Relaxed structures: Cu5Zn8 with In on 5 of 16 Zn sites

The cell and atoms relaxed within their starting symmetry. The learned potential PET-MAD chose the sites of any additives.

The crystal (Cu10In5Zn11), relaxed in r2SCAN:
{"group": "Cm", "cell": {"a": 8.8, "b": 14.111, "c": 7.519, "beta": 125.35}, "sites": [["Cu", "2a", 0.1445, 0.5, 0.6387], ["Cu", "2a", 0.152, 0.5, 0.9894], ["Cu", "2a", 0.3692, 0, 0.9984], ["Cu", "2a", 0.4991, 0.5, 0.3557], ["Cu", "4b", 0.1643, 0.1604, 0.9978], ["Cu", "4b", 0.1866, 0.1619, 0.3563], ["Cu", "4b", 0.3109, 0.321, 0.6411], ["In", "2a", 0.0018, 0, 0.7411], ["In", "4b", 0.0471, 0.3268, 0.7388], ["In", "4b", 0.3206, 0.3235, 0.2782], ["Zn", "2a", 0.1912, 0.5, 0.3365], ["Zn", "2a", 0.2321, 0, 0.2283], ["Zn", "2a", 0.3417, 0, 0.6326], ["Zn", "4b", 0.1793, 0.1452, 0.6767], ["Zn", "4b", 0.4043, 0.411, 0.0013], ["Zn", "4b", 0.4382, 0.2324, 0.0194], ["Zn", "4b", 0.4827, 0.1279, 0.33]]}
